Relaxed structures from a DFT study of interstitial Cl at the 30° Shockley partial in Ge (Fd-3m)

They can include metastable forms and reference structures, such as a clean host or a free molecule. Learned potentials proposed many of the starting structures, and made any amorphous part.

The defect in the dipole's cell (ClGe576), relaxed in r2SCAN:
577
Lattice="21.4749 -19.7064 0.976 20.3655 19.7064 -0.8394 0 0 16.0607" pbc="T T T"
Ge 12.513 9.427 -0.337
Ge 28.773 10.248 -0.283
Ge 17.223 6.145 -0.164
Ge 26.496 6.957 -0.193
Ge 19.524 9.418 -0.151
Ge 26.472 9.408 -0.201
Ge 14.853 10.239 -0.215
Ge 14.877 12.71 -0.188
Ge 21.943 2.859 -0.056
Ge 17.278 3.686 -0.095
Ge 24.248 3.681 -0.084
Ge 24.189 6.137 -0.14
Ge 19.545 6.958 -0.137
Ge 21.844 10.234 -0.148
Ge 21.852 12.693 -0.116
Ge 17.218 13.52 -0.124
Ge 24.167 13.514 -0.146
Ge 24.206 15.972 -0.077
Ge 17.281 15.982 -0.042
Ge 19.621 16.81 -0.022
Ge 19.744 -0.417 0.085
Ge 15.197 0.404 0.072
Ge 22.043 0.402 0.061
Ge 12.933 -0.43 0.153
Ge 12.969 -2.902 0.286
Ge 26.887 -2.862 0.26
Ge 29.33 -6.947 0.425
Ge 10.747 -6.305 0.459
Ge 31.66 -6.079 0.535
Ge 10.74 -3.898 0.458
Ge 31.665 -3.583 0.457
Ge 8.41 -7.026 0.582
Ge 6.142 -2.893 0.7
Ge 34.047 -2.841 0.915
Ge 6.207 -0.408 0.875
Ge 3.952 0.431 0.975
Ge 41.3 -0.424 1.114
Ge 39.015 0.414 1.179
Ge 4.235 2.889 1.204
Ge 6.603 3.69 1.281
Ge 34.294 -0.403 1.413
Ge 6.65 6.158 1.369
Ge 34.566 3.748 1.505
Ge 34.585 6.189 1.545
Ge 8.998 6.944 1.58
Ge 11.349 10.273 1.643
Ge 32.268 2.95 1.732
Ge 13.711 6.139 1.746
Ge 29.963 6.995 1.666
Ge 29.944 9.437 1.691
Ge 9.6 -0.653 1.791
Ge 11.434 2.812 1.752
Ge 13.754 3.672 1.831
Ge 27.669 6.144 1.801
Ge 16.04 6.96 1.827
Ge 16.028 9.424 1.807
Ge 25.313 10.226 1.815
Ge 25.313 12.677 1.842
Ge 18.456 2.862 1.936
Ge 25.421 2.862 1.924
Ge 20.77 3.679 1.939
Ge 27.719 3.688 1.853
Ge 20.711 6.137 1.88
Ge 23.025 6.953 1.868
Ge 23.001 9.409 1.855
Ge 18.357 10.238 1.853
Ge 18.374 12.7 1.887
Ge 20.7 13.518 1.901
Ge 30.109 -0.372 2.019
Ge 25.545 0.405 2.019
Ge 20.755 15.978 1.979
Ge 23.077 16.808 1.955
Ge 16.283 -0.421 2.132
Ge 23.246 -0.418 2.061
Ge 11.748 0.385 2.132
Ge 18.583 0.406 2.089
Ge 18.764 -16.818 2.199
Ge 21.086 -15.987 2.174
Ge 21.067 -3.691 2.209
Ge 16.42 -2.878 2.225
Ge 23.38 -2.874 2.211
Ge 21.141 -13.527 2.251
Ge 16.524 -12.695 2.31
Ge 23.466 -12.708 2.266
Ge 16.525 -10.243 2.335
Ge 23.483 -10.245 2.298
Ge 18.836 -9.423 2.295
Ge 25.812 -9.43 2.345
Ge 18.813 -6.967 2.281
Ge 25.801 -6.965 2.323
Ge 14.172 -6.169 2.347
Ge 21.126 -6.149 2.269
Ge 14.127 -3.713 2.291
Ge 28.09 -3.673 2.312
Ge 28.129 -6.14 2.403
Ge 9.582 -3.01 2.432
Ge 30.408 -2.803 2.391
Ge 30.494 -10.275 2.51
Ge 11.896 -9.468 2.456
Ge 11.881 -7.027 2.479
Ge 32.269 0.613 2.474
Ge 32.844 -6.948 2.574
Ge 7.254 -6.218 2.608
Ge 7.277 -3.778 2.653
Ge 35.197 -6.172 2.795
Ge 7.581 0.377 2.8
Ge 35.253 -3.709 2.886
Ge 37.618 -2.897 2.957
Ge 2.841 -0.425 2.976
Ge 0.558 0.417 3.04
Ge 37.925 -0.441 3.196
Ge 35.678 0.404 3.315
Ge 7.802 2.825 3.27
Ge 35.71 2.884 3.468
Ge 10.176 6.083 3.624
Ge 33.43 7.004 3.57
Ge 10.173 3.586 3.686
Ge 31.108 3.873 3.69
Ge 31.093 6.281 3.691
Ge 12.511 6.94 3.726
Ge 12.515 9.424 3.681
Ge 28.788 10.235 3.727
Ge 26.506 6.964 3.815
Ge 26.477 9.416 3.811
Ge 14.854 10.236 3.807
Ge 14.876 12.705 3.839
Ge 14.947 2.854 3.882
Ge 28.873 2.884 3.866
Ge 17.27 3.679 3.921
Ge 24.253 3.682 3.927
Ge 17.216 6.14 3.852
Ge 24.198 6.138 3.872
Ge 19.539 6.956 3.878
Ge 19.523 9.416 3.863
Ge 21.844 10.234 3.865
Ge 21.859 12.695 3.896
Ge 17.215 13.517 3.9
Ge 24.178 13.515 3.866
Ge 24.228 15.975 3.933
Ge 28.906 0.413 3.996
Ge 21.948 2.862 3.957
Ge 17.278 15.979 3.989
Ge 19.614 16.807 4.004
Ge 19.788 -0.414 4.087
Ge 26.639 -0.413 4.08
Ge 15.07 0.401 4.119
Ge 22.085 0.406 4.063
Ge 22.224 -16.816 4.175
Ge 17.64 -15.977 4.233
Ge 24.562 -15.985 4.196
Ge 17.593 -3.697 4.233
Ge 24.561 -3.694 4.243
Ge 19.895 -2.871 4.204
Ge 12.764 -0.456 4.23
Ge 17.677 -13.521 4.299
Ge 24.623 -13.523 4.277
Ge 19.99 -12.701 4.269
Ge 26.962 -12.711 4.342
Ge 19.997 -10.242 4.3
Ge 22.316 -9.425 4.302
Ge 15.345 -6.975 4.343
Ge 22.295 -6.966 4.287
Ge 17.65 -6.152 4.289
Ge 24.616 -6.152 4.314
Ge 12.97 -2.904 4.308
Ge 26.877 -2.862 4.28
Ge 13.068 -10.27 4.433
Ge 26.989 -10.241 4.367
Ge 15.367 -9.426 4.352
Ge 29.337 -6.941 4.438
Ge 29.328 -9.426 4.488
Ge 10.7 -6.176 4.483
Ge 31.676 -6.085 4.539
Ge 10.682 -3.712 4.489
Ge 31.687 -3.589 4.467
Ge 8.405 -7.024 4.596
Ge 6.187 -2.924 4.705
Ge 6.407 -0.458 4.821
Ge 34.081 -2.847 4.881
Ge 4.107 0.409 4.94
Ge 32.304 0.652 4.997
Ge 41.255 -0.428 5.178
Ge 4.259 2.879 5.208
Ge 34.456 -0.413 5.276
Ge 38.975 0.412 5.257
Ge 6.619 3.682 5.276
Ge 6.66 6.153 5.373
Ge 34.59 3.78 5.487
Ge 32.289 3.009 5.62
Ge 34.593 6.214 5.556
Ge 9.004 6.943 5.59
Ge 29.95 7.022 5.731
Ge 29.939 9.456 5.733
Ge 11.347 10.276 5.658
Ge 11.403 2.793 5.783
Ge 13.7 6.124 5.766
Ge 27.658 6.158 5.823
Ge 16.033 6.948 5.845
Ge 16.027 9.414 5.824
Ge 25.311 10.225 5.828
Ge 30.248 -0.362 5.939
Ge 18.459 2.864 5.948
Ge 25.411 2.869 5.946
Ge 13.736 3.653 5.852
Ge 27.704 3.705 5.863
Ge 20.713 6.139 5.892
Ge 23.026 6.954 5.878
Ge 23 9.409 5.868
Ge 18.358 10.23 5.869
Ge 18.381 12.692 5.9
Ge 25.307 12.674 5.862
Ge 20.707 13.515 5.913
Ge 20.771 3.682 5.95
Ge 20.768 15.975 5.99
Ge 23.093 16.808 5.963
Ge 16.318 -0.421 6.097
Ge 23.216 -0.417 6.105
Ge 18.606 0.408 6.069
Ge 25.505 0.411 6.077
Ge 18.762 -16.817 6.224
Ge 21.084 -15.984 6.198
Ge 21.065 -3.69 6.226
Ge 16.424 -2.878 6.231
Ge 23.375 -2.872 6.229
Ge 21.138 -13.524 6.271
Ge 16.533 -12.683 6.32
Ge 23.464 -12.701 6.285
Ge 23.485 -10.238 6.314
Ge 18.839 -9.418 6.312
Ge 18.812 -6.963 6.301
Ge 25.809 -6.956 6.337
Ge 21.125 -6.147 6.287
Ge 14.133 -3.715 6.312
Ge 28.104 -3.657 6.325
Ge 11.575 0.358 6.255
Ge 16.529 -10.234 6.35
Ge 11.896 -9.466 6.443
Ge 25.815 -9.423 6.362
Ge 11.885 -7.029 6.442
Ge 14.177 -6.169 6.355
Ge 28.141 -6.129 6.415
Ge 30.439 -2.798 6.397
Ge 30.495 -10.276 6.525
Ge 32.838 -6.943 6.593
Ge 7.248 -6.224 6.629
Ge 9.55 -3 6.581
Ge 7.255 -3.787 6.702
Ge 35.185 -6.156 6.811
Ge 35.224 -3.685 6.909
Ge 2.916 -0.425 6.936
Ge 7.396 0.415 6.925
Ge 37.589 -2.887 6.976
Ge 0.633 0.418 7.014
Ge 37.765 -0.418 7.24
Ge 9.532 -0.648 7.256
Ge 7.767 2.848 7.304
Ge 35.466 0.44 7.36
Ge 35.661 2.909 7.48
Ge 10.168 6.088 7.643
Ge 33.431 7.014 7.584
Ge 10.155 3.593 7.707
Ge 31.147 3.731 7.687
Ge 31.129 6.183 7.696
Ge 12.506 6.941 7.742
Ge 12.514 9.425 7.693
Ge 28.77 10.254 7.747
Ge 26.49 6.968 7.832
Ge 26.469 9.416 7.827
Ge 14.854 10.237 7.817
Ge 14.879 12.709 7.844
Ge 29.055 0.443 7.946
Ge 14.963 2.854 7.895
Ge 28.866 2.895 7.867
Ge 17.278 3.685 7.936
Ge 24.24 3.686 7.943
Ge 17.223 6.144 7.868
Ge 24.185 6.141 7.889
Ge 19.545 6.957 7.894
Ge 19.525 9.417 7.881
Ge 21.845 10.233 7.883
Ge 21.854 12.692 7.915
Ge 17.22 13.517 7.906
Ge 24.169 13.512 7.885
Ge 21.937 2.862 7.972
Ge 17.282 15.979 7.99
Ge 24.21 15.97 7.956
Ge 19.623 16.808 8.009
Ge 19.734 -0.416 8.112
Ge 26.749 -0.406 8.057
Ge 15.197 0.404 8.102
Ge 22.029 0.405 8.085
Ge 22.242 -16.816 8.184
Ge 17.617 -15.985 8.25
Ge 24.578 -15.987 8.2
Ge 17.583 -3.693 8.249
Ge 19.885 -2.872 8.219
Ge 12.933 -0.429 8.183
Ge 17.664 -13.525 8.316
Ge 24.631 -13.525 8.286
Ge 19.982 -12.704 8.286
Ge 19.997 -10.244 8.315
Ge 22.316 -9.424 8.318
Ge 22.301 -6.964 8.301
Ge 17.639 -6.15 8.306
Ge 24.623 -6.147 8.328
Ge 24.567 -3.685 8.255
Ge 12.969 -2.901 8.317
Ge 26.889 -2.859 8.293
Ge 26.97 -12.719 8.352
Ge 26.991 -10.246 8.38
Ge 15.361 -9.428 8.368
Ge 15.333 -6.977 8.361
Ge 13.05 -10.246 8.45
Ge 29.327 -9.428 8.503
Ge 29.331 -6.942 8.456
Ge 10.747 -6.304 8.49
Ge 10.741 -3.897 8.489
Ge 31.668 -3.586 8.496
Ge 8.409 -7.022 8.612
Ge 31.666 -6.084 8.56
Ge 6.145 -2.895 8.731
Ge 34.043 -2.83 8.914
Ge 6.213 -0.41 8.907
Ge 3.959 0.43 9.008
Ge 41.309 -0.426 9.142
Ge 39.026 0.415 9.205
Ge 4.237 2.889 9.236
Ge 6.605 3.69 9.312
Ge 34.281 -0.381 9.362
Ge 6.651 6.158 9.4
Ge 34.565 3.768 9.527
Ge 34.585 6.206 9.572
Ge 8.999 6.944 9.61
Ge 32.252 3.019 9.726
Ge 29.953 7.018 9.705
Ge 29.94 9.454 9.727
Ge 11.348 10.272 9.671
Ge 9.603 -0.654 9.824
Ge 11.434 2.812 9.783
Ge 13.711 6.139 9.777
Ge 27.659 6.163 9.827
Ge 16.027 9.426 9.839
Ge 25.313 10.227 9.847
Ge 13.754 3.672 9.862
Ge 27.703 3.712 9.876
Ge 20.712 6.137 9.912
Ge 16.04 6.96 9.859
Ge 23.025 6.954 9.9
Ge 23.002 9.41 9.887
Ge 18.357 10.237 9.884
Ge 18.374 12.7 9.919
Ge 25.313 12.677 9.874
Ge 20.701 13.517 9.932
Ge 30.087 -0.375 10.027
Ge 25.522 0.41 10.034
Ge 18.456 2.862 9.968
Ge 25.412 2.869 9.95
Ge 20.769 3.68 9.971
Ge 20.755 15.977 10.01
Ge 23.078 16.807 9.986
Ge 23.229 -0.416 10.08
Ge 18.582 0.407 10.121
Ge 18.769 -16.818 10.229
Ge 21.09 -15.986 10.205
Ge 21.064 -3.69 10.237
Ge 23.374 -2.871 10.238
Ge 16.283 -0.42 10.164
Ge 11.75 0.384 10.164
Ge 21.142 -13.527 10.282
Ge 16.526 -12.688 10.339
Ge 23.467 -12.707 10.296
Ge 23.484 -10.244 10.328
Ge 18.837 -9.421 10.325
Ge 18.813 -6.965 10.311
Ge 21.126 -6.147 10.299
Ge 14.127 -3.712 10.322
Ge 28.087 -3.671 10.346
Ge 16.42 -2.877 10.256
Ge 32.251 0.663 10.316
Ge 16.526 -10.238 10.365
Ge 25.813 -9.429 10.375
Ge 25.802 -6.964 10.353
Ge 14.172 -6.166 10.378
Ge 28.13 -6.139 10.435
Ge 30.407 -2.803 10.426
Ge 30.494 -10.276 10.541
Ge 11.896 -9.462 10.49
Ge 11.881 -7.024 10.511
Ge 9.584 -3.011 10.463
Ge 32.843 -6.948 10.604
Ge 7.256 -6.219 10.642
Ge 7.279 -3.779 10.686
Ge 35.191 -6.158 10.816
Ge 7.584 0.377 10.833
Ge 35.231 -3.69 10.915
Ge 37.605 -2.895 10.98
Ge 2.842 -0.426 11.006
Ge 0.56 0.416 11.069
Ge 37.9 -0.437 11.199
Ge 35.643 0.393 11.297
Ge 7.803 2.825 11.302
Ge 35.696 2.876 11.48
Ge 33.429 7.002 11.602
Ge 10.173 3.587 11.716
Ge 31.098 3.875 11.717
Ge 10.177 6.084 11.655
Ge 31.089 6.282 11.719
Ge 12.514 9.427 11.711
Ge 12.511 6.942 11.756
Ge 26.477 9.417 11.844
Ge 14.851 10.246 11.834
Ge 28.789 10.234 11.767
Ge 14.948 2.855 11.914
Ge 28.857 2.896 11.874
Ge 17.216 6.14 11.884
Ge 24.198 6.139 11.904
Ge 19.54 6.956 11.91
Ge 26.505 6.966 11.85
Ge 19.523 9.416 11.895
Ge 21.844 10.234 11.897
Ge 14.869 12.719 11.867
Ge 21.859 12.695 11.928
Ge 17.211 13.521 11.929
Ge 24.178 13.514 11.898
Ge 28.863 0.433 11.986
Ge 21.948 2.862 11.988
Ge 17.271 3.679 11.953
Ge 24.252 3.682 11.96
Ge 17.266 15.983 12.017
Ge 24.228 15.974 11.965
Ge 19.605 16.808 12.03
Ge 19.788 -0.415 12.118
Ge 26.611 -0.411 12.085
Ge 22.085 0.405 12.093
Ge 22.224 -16.817 12.206
Ge 24.562 -15.986 12.226
Ge 19.895 -2.871 12.235
Ge 15.072 0.401 12.152
Ge 17.631 -15.984 12.257
Ge 17.671 -13.526 12.328
Ge 24.623 -13.524 12.308
Ge 19.986 -12.704 12.298
Ge 19.994 -10.245 12.329
Ge 22.313 -9.428 12.332
Ge 22.293 -6.968 12.316
Ge 17.65 -6.152 12.32
Ge 24.614 -6.154 12.344
Ge 17.593 -3.697 12.263
Ge 24.553 -3.694 12.269
Ge 12.971 -2.904 12.34
Ge 26.864 -2.859 12.306
Ge 12.765 -0.455 12.262
Ge 26.962 -12.712 12.372
Ge 26.988 -10.242 12.397
Ge 15.366 -9.427 12.383
Ge 15.345 -6.975 12.374
Ge 13.067 -10.272 12.465
Ge 29.327 -9.427 12.519
Ge 29.336 -6.943 12.471
Ge 10.7 -6.175 12.516
Ge 10.683 -3.712 12.522
Ge 31.685 -3.595 12.501
Ge 8.406 -7.024 12.633
Ge 31.676 -6.088 12.57
Ge 6.187 -2.924 12.737
Ge 32.287 0.607 12.839
Ge 34.072 -2.832 12.917
Ge 6.405 -0.457 12.853
Ge 4.104 0.409 12.972
Ge 41.238 -0.426 13.196
Ge 4.258 2.878 13.239
Ge 34.441 -0.396 13.276
Ge 38.954 0.413 13.27
Ge 6.618 3.682 13.306
Ge 6.659 6.152 13.404
Ge 34.576 3.749 13.513
Ge 32.282 2.939 13.61
Ge 34.588 6.189 13.583
Ge 9.004 6.943 13.62
Ge 11.347 10.279 13.688
Ge 11.403 2.794 13.813
Ge 13.7 6.126 13.797
Ge 29.959 7.001 13.773
Ge 29.944 9.441 13.769
Ge 30.232 -0.382 13.887
Ge 13.736 3.654 13.882
Ge 27.71 3.698 13.894
Ge 20.714 6.138 13.924
Ge 27.661 6.151 13.854
Ge 16.032 6.952 13.874
Ge 23.028 6.953 13.911
Ge 16.025 9.418 13.851
Ge 23 9.408 13.9
Ge 18.356 10.233 13.898
Ge 25.312 10.222 13.863
Ge 18.377 12.696 13.93
Ge 25.307 12.673 13.895
Ge 20.704 13.517 13.943
Ge 18.462 2.863 13.979
Ge 25.415 2.865 13.976
Ge 20.773 3.68 13.984
Ge 20.763 15.977 14.017
Ge 23.087 16.809 13.991
Ge 16.322 -0.422 14.129
Ge 23.221 -0.418 14.135
Ge 18.611 0.407 14.103
Ge 25.511 0.408 14.107
Ge 21.077 -15.986 14.227
Ge 18.753 -16.819 14.252
Ge 21.134 -13.526 14.3
Ge 16.526 -12.694 14.349
Ge 23.46 -12.704 14.314
Ge 23.481 -10.243 14.344
Ge 18.836 -9.423 14.342
Ge 18.81 -6.967 14.331
Ge 21.123 -6.15 14.318
Ge 14.134 -3.716 14.343
Ge 21.064 -3.692 14.256
Ge 28.087 -3.672 14.346
Ge 16.425 -2.879 14.262
Ge 23.375 -2.874 14.26
Ge 11.574 0.358 14.286
Ge 16.525 -10.243 14.38
Ge 25.81 -9.429 14.392
Ge 25.802 -6.965 14.368
Ge 14.178 -6.172 14.386
Ge 28.131 -6.14 14.446
Ge 30.409 -2.811 14.41
Ge 11.897 -9.471 14.477
Ge 11.886 -7.033 14.474
Ge 30.495 -10.276 14.555
Ge 32.834 -6.94 14.63
Ge 9.549 -3 14.612
Ge 7.247 -6.224 14.663
Ge 7.254 -3.787 14.734
Ge 35.18 -6.144 14.844
Ge 35.218 -3.671 14.948
Ge 37.586 -2.878 15.006
Ge 2.904 -0.423 14.964
Ge 0.616 0.417 15.039
Ge 7.395 0.416 14.955
Ge 9.53 -0.647 15.286
Ge 37.758 -0.408 15.262
Ge 7.766 2.849 15.335
Ge 35.455 0.423 15.413
Ge 35.655 2.894 15.512
Ge 33.431 6.993 15.615
Cl 32.28 -0.383 15.669
Ge 10.154 3.594 15.738
Ge 31.168 3.648 15.722
Ge 10.167 6.088 15.674
Ge 31.144 6.122 15.727
Ge 12.505 6.943 15.772
Ge 14.963 2.854 15.925
Ge 28.867 2.867 15.895
Ge 29.065 0.418 15.953
Ge 26.756 -0.407 16.093
Ge 22.236 -16.817 16.213
Ge 24.573 -15.989 16.23
Ge 17.608 -15.989 16.28
Ge 17.662 -13.53 16.346
Ge 24.628 -13.527 16.315
Ge 19.979 -12.707 16.316
Ge 19.995 -10.246 16.346
Ge 22.314 -9.427 16.349
Ge 22.299 -6.966 16.332
Ge 17.639 -6.153 16.337
Ge 17.585 -3.695 16.28
Ge 24.567 -3.689 16.287
Ge 19.888 -2.874 16.252
Ge 26.967 -12.721 16.381
Ge 26.988 -10.249 16.41
Ge 15.359 -9.436 16.399
Ge 15.333 -6.983 16.392
Ge 24.62 -6.15 16.358
Ge 13.05 -10.262 16.48
Ge 29.324 -9.43 16.533
